Relaxed point defects in LaH3C3O6 (R3m)

Each is one defect in a periodic cell, named by the atoms that it adds and removes. Nearby atoms may have rearranged, and its site needn't be the most stable one. Unless it was free, the lattice is the bulk crystal's, which may come from another functional.

F in place of one O atom (C21FH21La7O41, charge -3), loosely relaxed in HSE06:
91
Lattice="10.7288 0 0 5.3644 -9.2914 0 5.3644 -3.0971 -9.7325" pbc="T T T"
La 21.392 -12.337 -9.722
O 13.904 -4.303 -9.709
H 8.315 -7.75 -9.169
H 13.414 -7.578 -9.215
H 10.711 -3.071 -9.151
O 10.783 -7.746 -9.135
O 9.275 -5.353 -9.066
O 12.053 -5.319 -9.019
C 10.751 -8.986 -8.914
C 8.223 -4.684 -8.864
C 13.128 -4.71 -8.805
O 18.253 -10.615 -8.359
O 14.06 -10.4 -8.417
O 16.067 -6.668 -8.427
La 16.263 -9.159 -8.204
O 12.151 -11.419 -7.893
H 10.847 -9.315 -7.877
H 13.405 -4.526 -7.759
H 7.996 -4.418 -7.823
O 20.128 -11.525 -7.6
C 13.214 -10.811 -7.589
O 16.117 -4.596 -7.623
C 16.14 -5.853 -7.481
C 19.055 -10.876 -7.432
O 12.924 -7.432 -7.074
O 8.938 -8.175 -7.018
O 10.51 -3.652 -6.994
La 10.387 -6.29 -6.847
H 13.398 -10.637 -6.523
H 16.222 -6.249 -6.463
H 18.802 -10.572 -6.413
O 14.758 -8.406 -6.269
O 16.052 -10.867 -6.205
O 17.471 -8.342 -6.219
C 13.652 -7.782 -6.136
C 10.446 -2.822 -6.071
C 8.086 -7.885 -5.955
C 8.202 -6.375 -5.7
F 7.513 -3.56 -5.652
O 10.943 -9.939 -5.6
O 13.944 -4.313 -5.589
La 5.465 -3.043 -5.523
H 7.276 -5.889 -5.421
H 8.423 -8.451 -5.064
H 13.351 -7.555 -5.107
H 10.174 -3.164 -5.067
O 12.064 -5.296 -4.898
O 11.064 -7.887 -4.785
C 10.869 -9.116 -4.656
O 9.231 -6.035 -4.748
C 13.168 -4.722 -4.696
La 16.174 -9.167 -4.271
O 18.231 -10.6 -4.186
O 13.906 -10.362 -4.184
O 15.969 -6.677 -4.163
H 10.634 -9.486 -3.653
H 13.466 -4.575 -3.647
O 5.4 -4.59 -3.418
O 4.004 -2.237 -3.412
O 6.765 -2.147 -3.351
C 2.881 -1.679 -3.254
C 5.357 -5.842 -3.245
C 7.901 -1.6 -3.25
La 10.563 -6.162 -2.953
O 10.707 -3.625 -2.883
O 12.958 -7.249 -2.827
O 8.663 -7.749 -2.672
H 5.418 -6.203 -2.21
H 8.336 -1.573 -2.244
H 2.547 -1.518 -2.22
O 14.696 -8.429 -2.078
O 10.713 -1.541 -2.092
O 6.676 -8.475 -2.024
C 13.626 -7.766 -1.913
C 10.726 -2.799 -1.948
C 7.805 -7.939 -1.8
O 3.232 -4.258 -1.406
O 7.558 -4.273 -1.432
O 5.359 -0.513 -1.364
La 5.404 -3.003 -1.344
H 13.277 -7.65 -0.879
H 10.755 -3.177 -0.918
H 8.02 -7.637 -0.763
O 10.808 -7.688 -0.67
O 9.384 -5.336 -0.725
O 12.158 -5.283 -0.597
C 10.746 -8.926 -0.464
C 8.321 -4.688 -0.527
C 13.278 -4.726 -0.461
O 5.245 -6.755 -0.08
O 2.073 -1.23 -0.042

One O vacancy (C21H21La7O41), relaxed in r2SCAN:
90
Lattice="-10.7288 0 0 16.0932 9.2914 0 -5.3644 -3.0971 -9.7325" pbc="T T T"
H -7.987 1.567 -9.258
H 5.378 6.133 -9.258
H -2.763 1.595 -9.203
O -5.388 1.516 -9.071
O 3.973 3.9 -9.065
O 6.722 3.908 -9.071
C -5.369 0.265 -8.877
C 2.891 4.525 -8.871
C 7.815 4.517 -8.877
O -8.536 -1.266 -8.412
O -2.178 -1.254 -8.427
La -10.725 -0.002 -8.378
O -0.003 2.513 -8.427
H -5.354 -0.078 -7.832
H -2.609 4.676 -7.832
H 2.595 4.696 -7.823
O -14.69 -2.335 -7.646
O -6.721 -2.314 -7.649
O 0.041 4.598 -7.646
C -13.614 -1.68 -7.489
C -7.809 -1.685 -7.482
C 0.012 3.339 -7.489
O -7.551 1.816 -7.06
O 5.38 5.631 -7.06
O -3.213 1.855 -7.026
La 5.335 3.114 -6.984
H -13.299 -1.488 -6.454
H 0.003 2.969 -6.454
H -8.121 -1.506 -6.444
O -10.736 -1.567 -6.302
O -1.39 0.802 -6.297
O 1.354 0.79 -6.302
C -8.278 1.402 -6.131
C -2.476 1.429 -6.111
C 5.376 6.468 -6.131
O -5.321 -0.588 -5.624
O -2.151 4.902 -5.624
La 0.084 6.146 -5.554
H -7.964 1.569 -5.092
H -2.776 1.602 -5.066
O 3.756 4.026 -5.15
H 5.388 6.113 -5.092
O -5.425 1.528 -4.918
O 6.693 3.934 -4.918
C 2.688 4.642 -4.879
C -5.378 0.272 -4.72
C 7.804 4.521 -4.72
O -12.895 -1.272 -4.249
O -8.563 -1.25 -4.249
La -0.009 0.005 -4.197
O 0.019 2.512 -4.249
H 2.573 4.709 -3.764
H -5.387 -0.061 -3.672
H 8.088 4.696 -3.672
O -0.007 4.605 -3.494
O 9.359 6.985 -3.535
O 12.102 6.995 -3.494
C 0.003 3.35 -3.321
C 2.464 7.614 -3.321
C 8.275 7.611 -3.341
O -3.243 1.872 -2.872
O 3.143 1.879 -2.884
O 5.309 5.63 -2.884
La 5.289 3.141 -2.841
H -0.009 2.994 -2.281
H 7.981 7.781 -2.294
H 13.496 7.803 -2.281
O -1.417 0.818 -2.137
O 1.355 0.799 -2.113
O 5.35 7.719 -2.113
C -2.504 1.446 -1.956
C 2.43 1.446 -1.95
C 5.327 6.464 -1.95
O 8.529 4.967 -1.481
O 10.691 8.713 -1.481
O 2.142 4.957 -1.424
La 10.714 6.203 -1.411
H -2.805 1.619 -0.913
H 2.746 1.632 -0.914
H 5.324 6.097 -0.914
O -5.393 1.531 -0.765
O 6.707 3.905 -0.765
O 3.972 3.901 -0.724
C -5.381 0.279 -0.571
C 7.797 4.521 -0.571
C 2.888 4.527 -0.52
O -0.003 2.507 -0.059
O 13.921 8.04 -0.059
La -0.018 0.01 -0.007
O 7.513 8.051 -0.048
